Relaxed structures: P3121 B2O3(01-11) on Cmc21 BaMgF4(010)

2 cells of B2O3(01-11) on 3 of BaMgF4(010), with [2-1-10] along [100]; the film is strained by −4.0% and −5.0% in the plane and +0.9% along its normal. The learned potential PET-MAD placed the film on the substrate, for up to three pairs of terminations. DFT then relaxed up to 6 Å on each side of the interface, with the rest of the substrate held and the rest of the film rigid, and the same atoms of each slab alone.

The interface (60 B, 18 Ba, 72 F, 18 Mg and 90 O atoms), relaxed in r2SCAN+rVV10:
258
Lattice="4.1085 0 0 0 17.2939 0 0 0 51.2" pbc="T T F"
F 2.054 4.315 6.696
F 2.054 10.079 6.696
F 2.054 15.844 6.696
F 2.054 1.431 7.072
F 2.054 7.196 7.072
F 2.054 12.96 7.072
Ba 4.106 2.891 7.56
Ba 4.106 8.656 7.56
Ba 4.106 14.42 7.56
Mg 2.055 5.606 8.137
Mg 2.055 11.371 8.137
Mg 2.055 17.136 8.137
F 0 5.572 8.308
F 0 11.337 8.308
F 0 17.101 8.308
F 2.054 3.886 9.218
F 2.054 9.651 9.218
F 2.054 15.416 9.218
F 2.054 0.961 9.77
F 2.054 6.726 9.77
F 2.054 12.49 9.77
F 0.001 2.664 10.598
F 0.001 8.429 10.598
F 0.001 14.194 10.598
Mg 2.055 2.69 10.741
Mg 2.055 8.455 10.741
Mg 2.055 14.22 10.741
Ba 0 5.752 11.569
Ba 0 11.516 11.569
Ba 0 17.281 11.569
F 2.054 4.199 11.927
F 2.054 9.963 11.927
F 2.054 15.728 11.927
F 2.054 1.515 12.296
F 2.054 7.279 12.296
F 2.054 13.044 12.296
F 0 4.397 13.818
F 0 10.162 13.818
F 0 15.926 13.818
F 0 1.317 14.186
F 0 7.081 14.186
F 0 12.846 14.186
Ba 2.054 2.869 14.544
Ba 2.054 8.634 14.544
Ba 2.054 14.399 14.544
Mg 0 5.569 15.37
Mg 0 11.334 15.37
Mg 0 17.099 15.37
F 2.054 5.54 15.495
F 2.054 11.304 15.495
F 2.054 17.069 15.495
F 0 3.819 16.3
F 0 9.584 16.3
F 0 15.349 16.3
F 0 0.937 16.935
F 0 6.702 16.935
F 0 12.466 16.935
F 2.054 2.657 17.741
F 2.054 8.422 17.741
F 2.054 14.187 17.741
Mg 0 2.687 17.865
Mg 0 8.452 17.865
Mg 0 14.216 17.865
Ba 2.054 5.752 18.691
Ba 2.054 11.516 18.691
Ba 2.054 17.281 18.691
F 0 4.199 19.05
F 0 9.963 19.05
F 0 15.728 19.05
F 0 1.515 19.418
F 0 7.279 19.418
F 0 13.044 19.418
F 2.054 4.397 20.94
F 2.054 10.162 20.94
F 2.054 15.926 20.94
F 2.054 1.317 21.308
F 2.054 7.081 21.308
F 2.054 12.846 21.308
Ba 4.102 2.875 21.661
Ba 0.004 8.621 21.707
Ba 0.003 14.389 21.679
Mg 2.047 5.553 22.489
Mg 2.074 11.338 22.476
Mg 2.049 17.12 22.531
F 4.101 5.479 22.631
F 0.019 11.334 22.618
F 4.104 17.127 22.667
F 2.066 9.615 23.413
F 2.006 3.765 23.474
F 2.081 15.377 23.459
F 2.07 6.782 23.938
F 2.096 12.539 23.999
F 2.015 0.922 24.234
F 0.037 8.467 24.817
F 0.039 14.233 24.895
Mg 2.088 8.493 25.015
F 4.023 2.57 25.05
Mg 2.1 14.206 25.056
Mg 1.969 2.713 25.155
Ba 4.107 5.812 25.723
Ba 0.119 11.529 25.658
Ba 4.07 17.114 25.763
F 2.204 10.08 26.066
F 2.018 15.759 26.142
F 2.019 4.303 26.169
F 2.061 7.162 26.37
F 2.172 13.001 26.558
F 1.582 1.604 26.994
O 3.013 0.275 28.193
O 0.79 8.814 28.249
B 2.212 1.468 28.361
O 0.573 11.174 28.357
O 3.001 2.65 28.503
B 0.101 9.905 28.653
O 0.3 15.849 28.719
O 0.11 5.814 28.788
O 2.468 7.307 28.852
B 2.912 6.093 29.137
O 2.178 14.608 29.09
B 0.835 14.694 29.098
B 1.43 8.09 29.234
B 3.523 16.796 29.179
O 0.108 13.499 29.33
B 2.822 13.455 29.347
O 1.237 1.258 29.409
B 0.833 4.873 29.487
O 3.163 9.79 29.53
B 0.919 11.877 29.539
O 2.165 5.066 29.632
O 2.243 12.304 29.654
B 3.347 2.99 29.761
O 0.32 3.778 30.063
O 1.029 8.243 30.541
O 3.162 16.942 30.493
B 1.662 1.57 30.665
B 3.526 10.386 30.708
O 0.413 11.333 30.731
O 2.729 2.422 30.851
O 0.668 15.644 31.623
O 2.742 7.064 31.656
B 1.649 7.872 31.706
B 3.744 16.54 31.672
O 0.985 1.138 31.785
O 2.917 9.95 31.835
O 0.352 5.684 32.271
O 2.394 14.304 32.263
O 2.216 4.392 32.645
B 0.868 4.517 32.715
B 3.371 6.403 32.669
B 1.306 15.029 32.664
O 0.154 13.073 32.76
B 2.916 13.193 32.814
O 1.049 8.231 32.89
O 3.143 16.866 32.868
B 2.919 3.276 32.999
B 1.31 1.405 33.1
O 0.157 3.419 33.104
B 3.317 10.112 33.133
B 0.86 11.962 33.115
O 2.207 12.098 33.217
O 2.396 2.131 33.499
O 0.341 10.778 33.499
O 3.03 6.636 33.977
O 0.975 15.283 33.977
O 0.668 0.772 34.127
B 1.632 8.603 34.072
O 2.722 9.419 34.127
B 3.687 17.25 34.072
O 0.66 5.518 35.082
B 3.68 6.335 35.144
O 2.714 14.165 35.082
B 1.626 14.982 35.144
O 0.975 8.301 35.236
O 3.029 16.948 35.236
O 2.389 4.166 35.709
O 0.335 12.813 35.709
O 0.137 2.868 36.062
B 1.309 4.894 36.108
O 2.191 11.515 36.062
B 3.363 13.541 36.108
B 2.901 3.011 36.159
B 0.847 11.658 36.159
O 3.111 6.72 36.329
O 1.057 15.367 36.329
B 0.849 1.795 36.493
B 1.313 8.555 36.54
B 2.903 10.442 36.493
B 3.367 17.202 36.54
O 2.192 1.936 36.593
O 0.137 10.583 36.593
O 0.341 0.636 36.936
O 2.396 9.283 36.936
O 0.975 5.141 37.414
O 3.03 13.788 37.414
B 3.687 7.108 37.509
B 1.632 15.755 37.509
O 0.668 7.925 37.564
O 2.722 16.572 37.564
O 2.714 4.024 38.52
O 0.66 12.671 38.52
B 1.626 4.841 38.582
B 3.68 13.488 38.582
O 3.029 6.807 38.673
O 0.975 15.454 38.673
O 0.335 2.671 39.146
O 2.389 11.318 39.146
O 2.191 1.373 39.499
B 3.363 3.399 39.545
O 0.137 10.02 39.499
B 1.309 12.046 39.545
B 0.847 1.516 39.597
B 2.901 10.163 39.597
O 1.068 5.215 39.787
O 3.122 13.862 39.787
B 2.904 0.281 39.884
O 0.14 0.401 39.938
B 0.849 8.928 39.884
O 2.194 9.048 39.938
B 3.355 7.062 39.983
B 1.3 15.709 39.983
O 0.335 7.786 40.374
O 2.389 16.433 40.374
O 3.004 3.609 40.844
O 0.95 12.256 40.844
B 1.662 5.579 40.983
O 2.729 6.425 41.013
B 3.717 14.226 40.983
O 0.675 15.072 41.013
O 0.594 2.26 41.81
O 2.648 10.907 41.81
B 3.662 3.148 41.938
B 1.607 11.795 41.938
O 1.081 5.222 42.175
O 3.135 13.869 42.175
O 2.366 1.072 42.699
O 0.312 9.719 42.699
B 1.175 1.708 42.943
B 3.23 10.355 42.943
O 2.216 8.493 43.14
O 0.161 17.14 43.14
O 3.298 3.599 43.174
B 0.856 8.597 43.191
O 1.244 12.246 43.174
B 2.91 17.244 43.191
B 1.444 5.388 43.503
B 3.498 14.035 43.503
B 2.935 7.389 43.559
B 0.881 16.036 43.559
O 0.164 7.563 43.721
O 2.218 16.21 43.721
O 2.427 6.218 43.924
O 0.373 14.865 43.924
B 0.267 3.476 44.034
B 2.321 12.123 44.034
O 0.865 2.244 44.179
O 2.92 10.891 44.179
O 0.881 4.598 44.477
O 2.935 13.245 44.477

The strained slab of P3121 B2O3(01-11) alone (60 B and 90 O atoms), relaxed in r2SCAN+rVV10:
150
Lattice="4.1085 0 0 0 17.2939 0 0 0 30.24" pbc="T T F"
O 2.932 0.203 6.97
O 0.885 8.847 6.973
O 2.923 2.559 7.276
O 0.868 11.199 7.279
B 2.317 1.326 7.414
B 0.26 9.968 7.414
O 2.437 7.232 7.516
O 0.371 15.878 7.52
O 0.165 5.889 7.75
O 2.219 14.535 7.755
B 2.934 6.064 7.906
B 1.461 8.067 7.945
B 0.879 14.713 7.91
B 3.506 16.717 7.945
O 1.24 1.204 8.277
B 0.864 4.857 8.274
O 2.225 4.957 8.335
O 3.293 9.846 8.277
B 2.915 13.503 8.281
O 0.166 13.607 8.336
B 3.24 3.083 8.512
B 1.185 11.725 8.515
O 0.319 3.73 8.753
O 2.373 12.372 8.757
O 1.105 8.242 9.274
O 3.151 16.889 9.274
B 1.602 1.658 9.515
B 3.651 10.302 9.517
O 2.653 2.539 9.642
O 0.598 11.177 9.644
O 2.751 7.027 10.431
O 0.699 15.674 10.425
B 1.682 7.874 10.465
B 3.736 16.52 10.462
O 0.933 1.216 10.608
O 2.984 9.861 10.61
O 0.351 5.654 11.066
O 2.4 14.299 11.06
O 2.221 4.4 11.506
B 3.375 6.383 11.459
O 0.155 13.042 11.502
B 1.317 15.03 11.457
B 0.876 4.52 11.565
B 2.919 13.165 11.563
O 1.08 8.216 11.66
O 3.135 16.869 11.658
B 2.925 3.284 11.844
B 0.866 11.931 11.841
B 1.294 1.431 11.915
B 3.348 10.078 11.916
O 2.214 12.061 11.947
O 0.163 3.422 11.95
O 2.403 2.122 12.29
O 0.348 10.769 12.29
O 3.037 6.627 12.768
O 0.983 15.274 12.768
O 0.675 0.763 12.918
B 1.639 8.594 12.863
O 2.729 9.41 12.918
B 3.694 17.241 12.863
O 0.667 5.509 13.873
B 3.687 6.326 13.935
O 2.722 14.156 13.873
B 1.633 14.973 13.935
O 0.982 8.292 14.027
O 3.037 16.939 14.027
O 2.396 4.157 14.5
O 0.342 12.804 14.5
O 0.144 2.859 14.853
B 1.316 4.885 14.899
O 2.198 11.506 14.853
B 3.371 13.532 14.899
B 2.908 3.002 14.95
B 0.854 11.649 14.95
O 3.119 6.711 15.12
O 1.064 15.358 15.12
B 0.856 1.785 15.284
B 1.32 8.546 15.331
B 2.911 10.432 15.284
B 3.374 17.193 15.331
O 2.199 1.927 15.384
O 0.145 10.574 15.384
O 0.348 0.627 15.727
O 2.403 9.274 15.727
O 0.983 5.132 16.205
O 3.037 13.779 16.205
B 3.694 7.099 16.3
B 1.639 15.746 16.3
O 0.675 7.915 16.355
O 2.729 16.562 16.355
O 2.722 4.015 17.311
O 0.667 12.662 17.311
B 1.633 4.832 17.373
B 3.687 13.478 17.373
O 3.037 6.797 17.464
O 0.982 15.444 17.464
O 0.342 2.662 17.937
O 2.396 11.309 17.937
O 2.198 1.364 18.29
B 3.371 3.39 18.336
O 0.144 10.011 18.29
B 1.316 12.037 18.336
B 0.854 1.507 18.388
B 2.908 10.154 18.388
O 1.075 5.206 18.578
O 3.13 13.853 18.578
B 2.911 0.272 18.675
O 0.147 0.392 18.729
B 0.857 8.919 18.675
O 2.201 9.039 18.729
B 3.362 7.053 18.774
B 1.308 15.7 18.774
O 0.342 7.777 19.165
O 2.397 16.424 19.165
O 3.011 3.6 19.636
O 0.957 12.247 19.636
B 1.669 5.57 19.774
O 2.736 6.416 19.804
B 3.724 14.217 19.774
O 0.682 15.063 19.804
O 0.601 2.251 20.602
O 2.655 10.898 20.602
B 3.669 3.139 20.729
B 1.615 11.786 20.729
O 1.088 5.213 20.966
O 3.143 13.86 20.966
O 2.374 1.063 21.49
O 0.319 9.71 21.49
B 1.183 1.699 21.733
B 3.237 10.346 21.733
O 2.223 8.484 21.931
O 0.169 17.131 21.931
O 3.305 3.59 21.965
B 0.863 8.588 21.982
O 1.251 12.237 21.965
B 2.917 17.235 21.982
B 1.451 5.379 22.294
B 2.942 7.38 22.35
B 3.505 14.026 22.294
B 0.888 16.027 22.35
O 0.171 7.554 22.512
O 2.225 16.201 22.512
O 2.434 6.209 22.715
O 0.38 14.856 22.715
B 0.274 3.467 22.825
B 2.329 12.114 22.825
O 0.873 2.235 22.97
O 2.927 10.882 22.97
O 0.888 4.589 23.268
O 2.942 13.236 23.268
